Relaxed point defects in InGaP2 (P-4m2)

Each is one defect in a periodic cell, named by the atoms that it adds and removes. Nearby atoms may have rearranged, and its site needn't be the most stable one. Unless it was free, the lattice is the bulk crystal's, which may come from another functional.

Ti in place of one In atom (Ga12In11P24Ti, charge +1), relaxed in r2SCAN:
48
Lattice="-4.002 -8.0039 -5.7177 4.002 -8.0039 5.7177 -8.0039 4.002 5.7177" pbc="T T T"
Ga -6.039 -6.017 -2.844
P -1.999 -11.994 -1.558
P -6.04 -4.008 -1.56
P -2.036 -4.025 -1.558
P -6.009 -8.009 -1.546
P -2.003 -8.01 -1.539
In -3.996 -11.996 0
In -4.01 -8.006 0.014
In -8.04 -4.006 0.015
In -4.036 -4.011 0.004
Ti -0.004 -0.002 0.009
P -0.017 -14.095 1.5
P -7.996 -6.007 1.55
P -8.007 -1.995 1.54
P -4.011 -2.007 1.544
P -0.002 -1.92 1.495
P -4.005 -10.012 1.566
P 0.008 -10.02 1.559
P -3.996 -6.003 1.554
P 0.018 -5.992 1.555
Ga -6.016 -9.98 2.85
Ga -1.998 -10.006 2.862
Ga -9.982 -5.986 2.856
Ga -5.992 -5.997 2.859
Ga -1.99 -5.991 2.85
Ga -9.992 -2.023 2.856
Ga -6.011 -2.008 2.851
Ga -2.023 -1.99 2.858
P -6.126 -12.004 4.211
P -5.977 -7.999 4.164
P -1.949 -7.996 4.15
P 2.118 -8.01 4.207
P -5.999 -4 4.16
P -1.982 -3.991 4.151
P -6.013 -0.006 4.154
In -7.983 -8.015 5.692
In -3.959 -8.01 5.7
In 0.033 -8.001 5.738
In -7.99 -4.005 5.719
In -3.992 -3.993 5.697
In -8.017 0.005 5.687
In -4.016 0.009 5.71
P -4 -6.005 7.24
P -0.017 -5.986 7.275
P -3.995 -1.993 7.25
Ga -5.982 -6.042 8.56
Ga -2.031 -6.024 8.565
Ga -5.976 -1.975 8.562

Ti in place of one In atom (Ga12In11P24Ti, charge -1, atomic moments summing to 1.5 μB), relaxed in r2SCAN:
48
Lattice="-4.002 -8.0039 -5.7177 4.002 -8.0039 5.7177 -8.0039 4.002 5.7177" pbc="T T T"
Ti -3.996 -8.007 -5.71
Ga -2.021 -10.01 -2.864
Ga -5.988 -5.999 -2.867
Ga -2.027 -5.996 -2.857
P -1.993 -12.014 -1.561
P -2.006 -3.993 -1.553
P -6.011 -8.003 -1.548
P -1.991 -8.006 -1.546
P -6.016 -4.001 -1.548
In 0.007 -12.05 0.012
In -3.986 -12.016 -0.003
In -4.001 -8.005 -0.005
In 0.002 -8.004 0.008
In -8.05 -3.999 -0.022
In -4.007 -3.99 0
In -0.001 -3.96 0.012
P -0.004 -14.073 1.523
P -3.996 -10.007 1.544
P 0 -10.018 1.541
P -8.01 -5.996 1.549
P -4.006 -6 1.547
P 0.001 -5.99 1.545
P -8.019 -2.002 1.549
P -0.001 -1.936 1.523
P -4.003 -1.995 1.558
Ga -6.015 -1.997 2.848
Ga -6.001 -10.028 2.858
Ga -1.994 -10.007 2.856
Ga 1.999 -9.989 2.857
Ga -6.01 -6.005 2.858
Ga -1.997 -6.004 2.855
Ga 2.002 -6.019 2.859
Ga -1.981 -2.002 2.854
P -6.077 -12.008 4.18
P -6 -8.011 4.152
P -1.984 -8.005 4.16
P 2.082 -8.005 4.181
P -6.002 -4 4.163
P -1.994 -4.005 4.165
P -6.012 0.004 4.152
In -3.994 -8.013 5.706
In 0.053 -8.01 5.693
In -3.998 -4.004 5.718
In -4.013 0.009 5.711
P -4.002 -6.015 7.254
P 0.005 -6.012 7.261
P -4 -1.992 7.254
Ga -1.995 -5.987 8.571

Ti in place of one In atom (Ga12In11P24Ti, charge -3, atomic moments summing to 1.4 μB), relaxed in r2SCAN:
48
Lattice="-4.002 -8.0039 -5.7177 4.002 -8.0039 5.7177 -8.0039 4.002 5.7177" pbc="T T T"
Ga -2.031 -10.015 -2.837
Ga -5.921 -6.012 -2.847
Ga -2.023 -5.984 -2.838
P -1.997 -12.051 -1.578
P -2 -8.002 -1.553
P -2.001 -3.955 -1.564
P -5.995 -8.004 -1.519
P -5.985 -4 -1.537
In -0.023 -12.089 0.029
In -3.957 -12.03 0.006
In -3.975 -8.009 0.017
In -0.02 -8.004 0.007
In -8.061 -3.992 -0.036
In -3.972 -3.98 0.013
In -0.021 -3.915 0.032
P 0.025 -14.136 1.507
P -0.024 -10.023 1.513
P -8.03 -5.989 1.546
P -0.029 -5.982 1.515
P -8.018 -2.002 1.55
P 0.016 -1.87 1.513
P -3.982 -10.019 1.554
P -3.993 -5.997 1.562
P -3.973 -1.984 1.571
Ga -6.027 -6.011 2.843
Ga 1.979 -6.033 2.842
Ga -6.007 -1.989 2.839
Ga -6.011 -10.047 2.856
Ga -1.975 -10.012 2.868
Ga -1.979 -6.01 2.875
Ga -1.935 -1.984 2.871
P 2.046 -8.007 4.13
P -6.115 -12.011 4.21
P -6.03 -8.016 4.151
P -1.982 -8.012 4.169
P -6.016 -4.001 4.159
P -1.975 -4.006 4.168
P -6.028 0.011 4.156
In -4.014 -8.016 5.696
In 0.07 -8.002 5.698
Ti 3.932 -8.008 5.694
In -4 -4.005 5.701
In -4.024 0.012 5.712
P -4.003 -6.011 7.24
P -4.014 -1.999 7.246
P 0.049 -6.017 7.281
Ga -6.012 -5.979 8.555
Ga -1.987 -5.973 8.563

Ti in place of one In atom (Ga12In11P24Ti, charge -2, atomic moments summing to 1.9 μB), relaxed in r2SCAN:
48
Lattice="-4.002 -8.0039 -5.7177 4.002 -8.0039 5.7177 -8.0039 4.002 5.7177" pbc="T T T"
Ga -5.943 -6.001 -2.856
Ga -2.029 -10.013 -2.846
Ga -2.021 -5.987 -2.843
P -1.992 -12.039 -1.57
P -1.998 -3.97 -1.556
P -6.002 -8.004 -1.534
P -1.995 -8.002 -1.547
P -5.997 -3.996 -1.541
In -0.008 -12.073 0.018
In -3.968 -12.026 0
In -3.989 -8.006 0.007
In -0.009 -8.005 0.007
In -8.06 -3.994 -0.033
In -3.987 -3.984 0.004
In -0.009 -3.935 0.023
P 0.02 -14.102 1.518
P -3.988 -10.015 1.549
P -0.009 -10.021 1.526
P -8.028 -5.991 1.547
P -0.017 -5.988 1.528
P -8.021 -2.002 1.549
P 0.011 -1.903 1.522
P -4.006 -5.997 1.556
P -3.99 -1.991 1.566
Ga 1.988 -6.035 2.845
Ga -6.014 -1.992 2.845
Ga -6.006 -10.044 2.857
Ga -1.984 -10.009 2.855
Ga -6.027 -6.009 2.85
Ga -1.995 -6.008 2.861
Ga -1.959 -1.997 2.859
P -6.101 -12.01 4.201
P -6.016 -8.016 4.15
P -1.985 -8.009 4.166
P 2.062 -8.008 4.153
P -6.011 -4.001 4.159
P -1.985 -4.008 4.168
P -6.019 0.008 4.156
In -4.007 -8.013 5.701
In 0.061 -8.004 5.695
Ti 3.962 -8.006 5.71
In -4.001 -4.004 5.708
In -4.018 0.011 5.713
P -3.999 -6.01 7.246
P -4.008 -1.997 7.248
P 0.036 -6.013 7.275
Ga -6.004 -5.98 8.561
Ga -1.988 -5.976 8.568

Ti in place of one In atom (Ga12In11P24Ti, atomic moments summing to 0.8 μB), relaxed in r2SCAN:
48
Lattice="-4.002 -8.0039 -5.7177 4.002 -8.0039 5.7177 -8.0039 4.002 5.7177" pbc="T T T"
Ga -2.004 -10.005 -2.855
Ga -6.015 -6.006 -2.851
Ga -2.007 -6.004 -2.85
P -1.99 -12.009 -1.555
P -6.012 -8.004 -1.542
P -1.999 -8.007 -1.541
P -6.044 -4.004 -1.547
P -2.029 -4.004 -1.547
In -3.986 -12.006 0
In -4.006 -8.002 0.006
In -8.069 -4.001 0.001
In -4.033 -3.999 0.008
In -0.012 -3.961 -0.01
Ti -0.001 -0.003 0.007
P -0.008 -14.088 1.536
P 0.004 -10.031 1.54
P 0.011 -5.983 1.543
P -8.018 -1.995 1.545
P -0.006 -1.924 1.532
P -3.997 -10.008 1.551
P -8.011 -6 1.553
P -4.001 -6.001 1.556
P -4.004 -1.999 1.555
Ga -6.007 -10.005 2.843
Ga -6.016 -1.999 2.849
Ga -1.994 -10.011 2.856
Ga -6.003 -6.002 2.86
Ga -1.988 -5.996 2.853
Ga -2.001 -1.999 2.867
P -6.107 -12.002 4.17
P -5.982 -8.01 4.156
P -1.948 -8.004 4.153
P 2.106 -8.013 4.167
P -6.002 -3.998 4.159
P -1.986 -4.001 4.165
P -6.017 0.004 4.154
In -7.982 -8.052 5.708
In -3.965 -8.011 5.698
In 0.065 -8.007 5.716
In -7.997 -4.004 5.721
In -3.996 -4 5.706
In -4.018 0.013 5.71
P -3.999 -6.011 7.243
P -3.998 -1.992 7.244
P -0.001 -6.001 7.264
Ga -5.996 -6.019 8.559
Ga -2.009 -6.003 8.563
Ga -5.988 -1.998 8.564
